Relaxed surfaces of Al2Ga3Sc (P4/mmm)

Miller indices refer to the conventional cell with roughly a = 4.1 Å, c = 12.2 Å. A slab's termination, or an adsorbate's site, needn't be the most stable one. Unless it was free, the lattice is the bulk crystal's, which may come from another functional.

A (001) slab with H added as an adsorbate (16 Al, 24 Ga, 1 H and 8 Sc atoms), relaxed in RPBE with the first 24 atoms held:
49
Lattice="8.3154 0 0 0 8.3154 0 0 0 25.3014" pbc="T T F"
Ga 2.079 0 6.189
Ga 6.237 0 6.189
Ga 0 2.079 6.189
Ga 4.158 2.079 6.189
Ga 2.079 4.158 6.189
Ga 6.237 4.158 6.189
Ga 0 6.237 6.189
Ga 4.158 6.237 6.189
Al 2.079 2.079 8.294
Al 6.237 2.079 8.294
Al 2.079 6.237 8.294
Al 6.237 6.237 8.294
Sc 0 0 8.362
Sc 4.158 0 8.362
Sc 0 4.158 8.362
Sc 4.158 4.158 8.362
Ga 2.079 0 10.38
Ga 6.237 0 10.38
Ga 0 2.079 10.38
Ga 4.158 2.079 10.38
Ga 2.079 4.158 10.38
Ga 6.237 4.158 10.38
Ga 0 6.237 10.38
Ga 4.158 6.237 10.38
Sc 4.163 4.156 12.311
Sc 0.004 0.018 12.443
Sc 0.007 4.169 12.381
Sc 4.15 8.296 12.371
Al 2.085 2.074 12.491
Al 6.233 2.084 12.51
Al 2.063 6.235 12.545
Al 6.251 6.237 12.509
Ga 4.159 2.018 14.444
Ga 2.124 4.092 14.43
Ga 6.171 4.168 14.435
Ga 4.144 6.183 14.424
Ga 6.284 8.281 14.518
Ga 1.962 0.021 14.551
Ga 8.302 2.089 14.626
Ga 8.3 6.193 14.697
Al 3.384 7.867 16.661
Al 5.551 0.944 16.787
Al 2.385 5.476 16.752
Al 5.195 5.559 16.799
Al 1.129 3.068 16.879
Al 3.783 3.064 16.862
Al 6.725 3.246 16.862
Al 7.908 5.656 17.284
H 8.22 6.425 18.664

A (001) slab (16 Al, 24 Ga and 8 Sc atoms), relaxed in RPBE with the first 24 atoms held:
48
Lattice="8.3154 0 0 0 8.3154 0 0 0 25.3014" pbc="T T F"
Ga 2.079 0 6.189
Ga 6.237 0 6.189
Ga 0 2.079 6.189
Ga 4.158 2.079 6.189
Ga 2.079 4.158 6.189
Ga 6.237 4.158 6.189
Ga 0 6.237 6.189
Ga 4.158 6.237 6.189
Al 2.079 2.079 8.294
Al 6.237 2.079 8.294
Al 2.079 6.237 8.294
Al 6.237 6.237 8.294
Sc 0 0 8.362
Sc 4.158 0 8.362
Sc 0 4.158 8.362
Sc 4.158 4.158 8.362
Ga 2.079 0 10.38
Ga 6.237 0 10.38
Ga 0 2.079 10.38
Ga 4.158 2.079 10.38
Ga 2.079 4.158 10.38
Ga 6.237 4.158 10.38
Ga 0 6.237 10.38
Ga 4.158 6.237 10.38
Sc 0 0 12.339
Sc 0 4.158 12.34
Sc 4.157 -0.001 12.443
Sc 4.158 4.157 12.445
Al 2.084 2.079 12.5
Al 6.247 2.079 12.509
Al 2.069 6.236 12.505
Al 6.233 6.236 12.499
Ga 2.005 0.009 14.48
Ga 2.004 4.152 14.48
Ga 6.311 4.167 14.483
Ga 6.311 8.308 14.478
Ga 0.029 2.08 14.558
Ga 4.201 2.079 14.627
Ga 4.112 6.238 14.626
Ga 8.289 6.24 14.558
Al 4.166 0.003 16.459
Al 4.156 4.158 16.456
Al 6.54 2.085 16.718
Al 1.786 6.244 16.715
Al 1.186 0.753 16.936
Al 1.189 3.42 16.94
Al 7.132 4.912 16.94
Al 7.127 7.58 16.939

A (001) slab with CO added as an adsorbate (16 Al, 1 C, 24 Ga, 1 O and 8 Sc atoms), relaxed in RPBE with the first 24 atoms held:
50
Lattice="8.3154 0 0 0 8.3154 0 0 0 25.3014" pbc="T T F"
Ga 2.079 0 6.189
Ga 6.237 0 6.189
Ga 0 2.079 6.189
Ga 4.158 2.079 6.189
Ga 2.079 4.158 6.189
Ga 6.237 4.158 6.189
Ga 0 6.237 6.189
Ga 4.158 6.237 6.189
Al 2.079 2.079 8.294
Al 6.237 2.079 8.294
Al 2.079 6.237 8.294
Al 6.237 6.237 8.294
Sc 0 0 8.362
Sc 4.158 0 8.362
Sc 0 4.158 8.362
Sc 4.158 4.158 8.362
Ga 2.079 0 10.38
Ga 6.237 0 10.38
Ga 0 2.079 10.38
Ga 4.158 2.079 10.38
Ga 2.079 4.158 10.38
Ga 6.237 4.158 10.38
Ga 0 6.237 10.38
Ga 4.158 6.237 10.38
Sc 4.142 0.004 12.347
Sc 8.31 0.005 12.427
Sc 0.014 4.135 12.412
Sc 4.162 4.176 12.381
Al 2.1 2.073 12.512
Al 6.218 2.052 12.488
Al 2.062 6.248 12.501
Al 6.25 6.247 12.494
Ga 6.268 4.128 14.341
Ga 2.152 4.16 14.437
Ga 2.108 0.019 14.522
Ga 4.207 2.04 14.545
Ga 4.128 6.42 14.514
Ga 6.255 8.265 14.513
Ga 8.29 2.132 14.58
Ga 0.081 6.359 14.659
Al 4.56 4.507 16.335
Al 7.19 5.141 16.624
Al 6.154 1.517 16.734
C 8.037 2.259 16.723
Al 2.388 6.83 16.898
Al 1.318 1.019 16.974
Al 1.799 4.184 16.988
Al 5.297 7.18 16.966
O 8.29 3.669 17.197
Al 3.674 2.181 17.26

A (001) slab with CO added as an adsorbate (16 Al, 1 C, 24 Ga, 1 O and 8 Sc atoms), relaxed in RPBE with the first 24 atoms held:
50
Lattice="8.3154 0 0 0 8.3154 0 0 0 25.3014" pbc="T T F"
Ga 2.079 0 6.189
Ga 6.237 0 6.189
Ga 0 2.079 6.189
Ga 4.158 2.079 6.189
Ga 2.079 4.158 6.189
Ga 6.237 4.158 6.189
Ga 0 6.237 6.189
Ga 4.158 6.237 6.189
Al 2.079 2.079 8.294
Al 6.237 2.079 8.294
Al 2.079 6.237 8.294
Al 6.237 6.237 8.294
Sc 0 0 8.362
Sc 4.158 0 8.362
Sc 0 4.158 8.362
Sc 4.158 4.158 8.362
Ga 2.079 0 10.38
Ga 6.237 0 10.38
Ga 0 2.079 10.38
Ga 4.158 2.079 10.38
Ga 2.079 4.158 10.38
Ga 6.237 4.158 10.38
Ga 0 6.237 10.38
Ga 4.158 6.237 10.38
Sc 4.159 4.158 12.312
Sc 0 4.18 12.362
Sc 0.005 8.312 12.445
Sc 4.16 8.29 12.443
Al 2.086 2.084 12.485
Al 6.234 2.068 12.477
Al 2.072 6.24 12.531
Al 6.245 6.226 12.547
Ga 8.31 2.2 14.448
Ga 4.162 2.15 14.455
Ga 2.103 4.149 14.499
Ga 6.191 4.092 14.522
Ga 4.153 6.132 14.486
Ga 2.107 0.045 14.631
Ga 0.016 6.207 14.591
Ga 6.251 8.282 14.623
Al 0.038 0.213 16.401
Al 4.199 8.281 16.432
Al 1.997 2.487 16.73
Al 6.027 5.751 16.701
Al 7.458 2.948 16.932
Al 3.293 5.217 16.909
Al 4.802 2.82 16.97
Al 0.593 5.309 17.008
C 0.137 7.059 18.163
O 0.067 7.353 19.308

A (113) slab (16 Al, 24 Ga and 8 Sc atoms), relaxed in RPBE:
48
Lattice="5.8799 0 0 2.9399 15.2523 0 0 0 22.1533" pbc="T T F"
Ga 1.452 4.217 7.171
Ga 4.425 4.215 7.168
Al 5.88 1.783 7.341
Al 2.939 6.733 7.311
Ga 4.445 14.381 7.373
Ga 7.315 14.383 7.377
Sc 2.94 1.669 7.505
Sc 5.878 6.711 7.472
Ga 4.414 9.372 7.563
Ga 7.343 9.373 7.563
Al 2.94 12.042 7.629
Al 5.883 11.814 7.67
Al 5.878 4.89 9.687
Ga 1.478 2.505 9.822
Ga 4.399 2.505 9.822
Sc 2.936 5.004 9.827
Ga 4.454 7.566 9.841
Ga 7.297 7.567 9.844
Al 2.94 10.153 9.909
Ga 4.41 12.786 9.93
Ga 7.355 12.787 9.931
Al 5.88 15.242 9.877
Sc 5.881 0.04 9.978
Al 5.881 10.279 10.049
Al 2.939 8.325 12.104
Sc 5.879 3.312 12.175
Ga 1.465 5.818 12.222
Ga 4.41 5.818 12.223
Al 5.88 8.451 12.244
Ga 1.481 0.847 12.331
Ga 4.402 0.847 12.331
Al 2.94 3.363 12.276
Ga 4.366 11.038 12.312
Ga 7.402 11.037 12.309
Sc 5.884 13.6 12.326
Al 2.942 13.714 12.466
Al 5.88 6.562 14.524
Al 2.937 6.79 14.483
Sc 2.94 1.683 14.648
Ga 4.406 9.233 14.59
Ga 7.357 9.231 14.591
Sc 2.942 11.894 14.681
Al 5.88 1.569 14.812
Ga 1.505 4.222 14.776
Ga 4.374 4.223 14.78
Al 5.881 11.872 14.842
Ga 4.395 14.389 14.985
Ga 7.368 14.387 14.983

A (113) slab with H added as an adsorbate (32 Al, 48 Ga, 1 H and 16 Sc atoms), relaxed in RPBE with the first 48 atoms held:
97
Lattice="11.7597 0 0 2.9399 15.2523 0 0 0 22.1533" pbc="T T F"
Ga 1.452 4.217 5.921
Ga 4.425 4.215 5.918
Ga 7.332 4.217 5.921
Ga 10.305 4.215 5.918
Al 5.88 1.783 6.091
Al 11.76 1.783 6.091
Al 2.939 6.733 6.061
Al 8.818 6.733 6.061
Ga 4.445 14.381 6.123
Ga 7.315 14.383 6.127
Ga 10.325 14.381 6.123
Ga 13.195 14.383 6.127
Sc 5.878 6.711 6.222
Sc 11.758 6.711 6.222
Sc 2.94 1.669 6.255
Sc 8.82 1.669 6.255
Ga 4.414 9.372 6.313
Ga 7.343 9.373 6.313
Ga 10.294 9.372 6.313
Ga 13.223 9.373 6.313
Al 5.883 11.814 6.42
Al 11.762 11.814 6.42
Al 2.94 12.042 6.379
Al 8.82 12.042 6.379
Al 5.878 4.89 8.437
Al 11.758 4.89 8.437
Ga 1.478 2.505 8.572
Ga 4.399 2.505 8.572
Ga 7.358 2.505 8.572
Ga 10.279 2.505 8.572
Sc 2.936 5.004 8.577
Sc 8.816 5.004 8.577
Ga 4.454 7.566 8.591
Ga 7.297 7.567 8.594
Ga 10.334 7.566 8.591
Ga 13.177 7.567 8.594
Al 5.88 15.242 8.627
Al 11.76 15.242 8.627
Sc 5.881 0.04 8.728
Sc 11.76 0.04 8.728
Al 2.94 10.153 8.659
Al 8.82 10.153 8.659
Ga 4.41 12.786 8.68
Ga 7.355 12.787 8.681
Ga 10.29 12.786 8.68
Ga 13.235 12.787 8.681
Al 5.881 10.279 8.799
Al 11.761 10.279 8.799
Al 2.95 8.347 10.825
Al 8.846 8.339 10.832
Sc 5.873 3.31 10.929
Sc 11.755 3.318 10.917
Ga 1.445 5.83 10.949
Ga 4.398 5.826 10.945
Ga 7.339 5.824 10.943
Ga 10.276 5.825 10.943
Al 5.918 8.461 10.939
Al 2.931 3.378 11.023
Al 8.815 3.375 11.022
Al 11.788 8.485 10.963
Ga 7.521 11.033 10.982
Ga 4.405 0.843 11.082
Ga 10.302 0.842 11.094
Ga 1.496 0.851 11.073
Ga 7.377 0.85 11.081
Ga 4.452 10.982 11.117
Ga 10.346 11.022 11.068
Ga 13.374 11.07 11.061
Sc 5.891 13.558 11.12
Sc 11.773 13.599 11.081
Al 2.944 13.684 11.188
Al 8.831 13.721 11.22
Al 5.861 6.553 13.241
Al 2.877 6.772 13.193
Al 8.78 6.818 13.199
Al 11.716 6.583 13.253
Ga 4.429 9.094 13.285
Ga 10.324 9.223 13.327
Ga 7.361 9.271 13.289
Ga 13.273 9.279 13.32
Sc 2.955 1.732 13.391
Sc 8.825 1.704 13.394
Sc 8.889 11.899 13.421
Ga 1.483 4.241 13.526
Ga 7.385 4.242 13.526
Ga 10.236 4.246 13.512
Ga 4.353 4.251 13.521
Sc 3.072 11.933 13.493
Al 5.886 1.574 13.56
Al 11.752 1.636 13.561
Al 5.979 11.842 13.592
Al 11.838 11.893 13.62
Ga 4.395 14.531 13.57
Ga 10.309 14.399 13.738
Ga 13.292 14.409 13.744
Ga 7.403 14.384 13.781
H 4.712 11.84 14.747

A (113) slab with H added as an adsorbate (32 Al, 48 Ga, 1 H and 16 Sc atoms), relaxed in RPBE with the first 48 atoms held:
97
Lattice="11.7597 0 0 2.9399 15.2523 0 0 0 22.1533" pbc="T T F"
Ga 1.452 4.217 5.921
Ga 4.425 4.215 5.918
Ga 7.332 4.217 5.921
Ga 10.305 4.215 5.918
Al 5.88 1.783 6.091
Al 11.76 1.783 6.091
Al 2.939 6.733 6.061
Al 8.818 6.733 6.061
Ga 4.445 14.381 6.123
Ga 7.315 14.383 6.127
Ga 10.325 14.381 6.123
Ga 13.195 14.383 6.127
Sc 5.878 6.711 6.222
Sc 11.758 6.711 6.222
Sc 2.94 1.669 6.255
Sc 8.82 1.669 6.255
Ga 4.414 9.372 6.313
Ga 7.343 9.373 6.313
Ga 10.294 9.372 6.313
Ga 13.223 9.373 6.313
Al 5.883 11.814 6.42
Al 11.762 11.814 6.42
Al 2.94 12.042 6.379
Al 8.82 12.042 6.379
Al 5.878 4.89 8.437
Al 11.758 4.89 8.437
Ga 1.478 2.505 8.572
Ga 4.399 2.505 8.572
Ga 7.358 2.505 8.572
Ga 10.279 2.505 8.572
Sc 2.936 5.004 8.577
Sc 8.816 5.004 8.577
Ga 4.454 7.566 8.591
Ga 7.297 7.567 8.594
Ga 10.334 7.566 8.591
Ga 13.177 7.567 8.594
Al 5.88 15.242 8.627
Al 11.76 15.242 8.627
Sc 5.881 0.04 8.728
Sc 11.76 0.04 8.728
Al 2.94 10.153 8.659
Al 8.82 10.153 8.659
Ga 4.41 12.786 8.68
Ga 7.355 12.787 8.681
Ga 10.29 12.786 8.68
Ga 13.235 12.787 8.681
Al 5.881 10.279 8.799
Al 11.761 10.279 8.799
Sc 5.887 3.297 10.914
Sc 11.756 3.28 10.913
Ga 1.464 5.768 10.924
Ga 4.474 5.818 10.91
Ga 10.337 5.777 10.907
Al 2.909 8.235 10.905
Al 8.852 8.235 10.905
Al 8.821 3.344 10.987
Al 2.95 3.371 11.018
Ga 7.33 5.79 10.961
Ga 4.38 11.035 11.018
Ga 7.427 11.022 11.008
Ga 10.268 11.043 11.027
Ga 13.304 11.047 11.006
Ga 1.486 0.834 11.064
Ga 4.413 0.84 11.076
Ga 7.358 0.845 11.072
Ga 10.299 0.82 11.078
Al 5.879 8.434 11.106
Al 11.737 8.402 11.14
Sc 5.897 13.6 11.072
Sc 11.77 13.605 11.073
Al 2.948 13.683 11.148
Al 8.829 13.695 11.157
Al 3.939 6.922 13.289
Al 7.685 6.958 13.302
Sc 2.931 1.67 13.377
Sc 8.818 1.658 13.367
Ga 4.336 4.202 13.413
Ga 10.2 4.151 13.416
Al 12.967 6.817 13.39
Al 10.346 6.865 13.359
Ga 4.429 9.498 13.366
Ga 7.295 9.533 13.4
Ga 10.185 9.502 13.385
Ga 13.316 9.463 13.36
Sc 2.932 11.973 13.395
Sc 8.805 11.984 13.399
Ga 1.485 4.137 13.477
Ga 7.309 4.053 13.47
Al 5.865 1.584 13.59
Al 11.756 1.607 13.569
Al 5.861 11.942 13.606
Al 11.752 11.922 13.615
Ga 4.383 14.421 13.71
Ga 7.36 14.419 13.725
Ga 10.276 14.412 13.727
Ga 13.251 14.421 13.727
H 7.058 5.613 14.313

A (113) slab with CO added as an adsorbate (32 Al, 1 C, 48 Ga, 1 O and 16 Sc atoms), relaxed in RPBE with the first 48 atoms held:
98
Lattice="11.7597 0 0 2.9399 15.2523 0 0 0 22.1533" pbc="T T F"
Ga 1.452 4.217 5.921
Ga 4.425 4.215 5.918
Ga 7.332 4.217 5.921
Ga 10.305 4.215 5.918
Al 5.88 1.783 6.091
Al 11.76 1.783 6.091
Al 2.939 6.733 6.061
Al 8.818 6.733 6.061
Ga 4.445 14.381 6.123
Ga 7.315 14.383 6.127
Ga 10.325 14.381 6.123
Ga 13.195 14.383 6.127
Sc 5.878 6.711 6.222
Sc 11.758 6.711 6.222
Sc 2.94 1.669 6.255
Sc 8.82 1.669 6.255
Ga 4.414 9.372 6.313
Ga 7.343 9.373 6.313
Ga 10.294 9.372 6.313
Ga 13.223 9.373 6.313
Al 5.883 11.814 6.42
Al 11.762 11.814 6.42
Al 2.94 12.042 6.379
Al 8.82 12.042 6.379
Al 5.878 4.89 8.437
Al 11.758 4.89 8.437
Ga 1.478 2.505 8.572
Ga 4.399 2.505 8.572
Ga 7.358 2.505 8.572
Ga 10.279 2.505 8.572
Sc 2.936 5.004 8.577
Sc 8.816 5.004 8.577
Ga 4.454 7.566 8.591
Ga 7.297 7.567 8.594
Ga 10.334 7.566 8.591
Ga 13.177 7.567 8.594
Al 5.88 15.242 8.627
Al 11.76 15.242 8.627
Sc 5.881 0.04 8.728
Sc 11.76 0.04 8.728
Al 2.94 10.153 8.659
Al 8.82 10.153 8.659
Ga 4.41 12.786 8.68
Ga 7.355 12.787 8.681
Ga 10.29 12.786 8.68
Ga 13.235 12.787 8.681
Al 5.881 10.279 8.799
Al 11.761 10.279 8.799
Al 8.818 8.347 10.833
Al 2.94 8.353 10.83
Sc 5.883 3.307 10.931
Sc 11.765 3.307 10.932
Ga 1.465 5.831 10.944
Ga 4.415 5.834 10.947
Al 2.944 3.373 11.016
Al 8.823 3.372 11.027
Ga 7.348 5.822 10.952
Ga 10.293 5.829 10.952
Al 5.881 8.473 10.958
Al 11.76 8.473 10.958
Ga 7.419 11.037 11.036
Ga 13.301 11.035 11.035
Ga 1.495 0.838 11.075
Ga 4.407 0.841 11.082
Ga 7.375 0.841 11.076
Ga 10.284 0.842 11.081
Ga 4.384 11.031 11.052
Ga 10.257 11.027 11.053
Sc 5.893 13.585 11.075
Sc 11.773 13.583 11.076
Al 2.947 13.7 11.202
Al 8.832 13.7 11.201
Al 2.939 6.804 13.194
Al 8.819 6.799 13.203
Al 5.881 6.585 13.253
Al 11.756 6.589 13.255
Ga 4.406 9.225 13.323
Ga 7.353 9.24 13.318
Ga 10.286 9.225 13.328
Ga 13.229 9.243 13.318
Sc 2.943 1.698 13.421
Sc 8.824 1.692 13.394
Sc 2.944 11.892 13.426
Sc 8.825 11.893 13.426
Al 11.758 1.56 13.548
Ga 4.375 4.249 13.512
Ga 7.394 4.243 13.53
Ga 10.257 4.235 13.524
Ga 1.516 4.261 13.506
Al 5.887 1.562 13.553
Al 5.882 11.869 13.607
Al 11.763 11.875 13.611
Ga 4.399 14.372 13.711
Ga 7.38 14.371 13.711
Ga 10.279 14.386 13.731
Ga 13.257 14.382 13.736
C 2.944 1.562 15.692
O 2.944 1.487 16.844
